Relaxed crystal structures

PdH (R3m), relaxed in r2SCAN:
{"group": "R3m", "cell": {"a": 2.954, "c": 14.578}, "sites": [["Pd", "3a", 0, 0, 0], ["Pd", "3a", 0, 0, 0.5045], ["H", "3a", 0, 0, 0.1254], ["H", "3a", 0, 0, 0.2942]]}

LiMgB2 (R3m), relaxed in r2SCAN:
{"group": "R3m", "cell": {"a": 3.063, "c": 18.095}, "sites": [["Li", "3a", 0, 0, 0.0825], ["Mg", "3a", 0, 0, 0.9067], ["B", "3a", 0, 0, 0.3319], ["B", "3a", 0, 0, 0.6654]]}

ScTaCN (R3m), relaxed in r2SCAN:
{"group": "R3m", "cell": {"a": 3.153, "c": 15.7}, "sites": [["Sc", "3a", 0, 0, 0], ["Ta", "3a", 0, 0, 0.5022], ["C", "3a", 0, 0, 0.246], ["N", "3a", 0, 0, 0.7545]]}

ZrH3 (R3m), relaxed in r2SCAN:
{"group": "R3m", "cell": {"a": 3.36, "c": 9.771}, "sites": [["Zr", "3a", 0, 0, 0], ["H", "3a", 0, 0, 0.2145], ["H", "3a", 0, 0, 0.4156], ["H", "3a", 0, 0, 0.6537]]}

InMoS2 (R3m), relaxed in r2SCAN:
{"group": "R3m", "cell": {"a": 3.195, "c": 27.676}, "sites": [["Mo", "3a", 0, 0, 0], ["In", "3a", 0, 0, 0.1692], ["S", "3a", 0, 0, 0.39], ["S", "3a", 0, 0, 0.277]]}
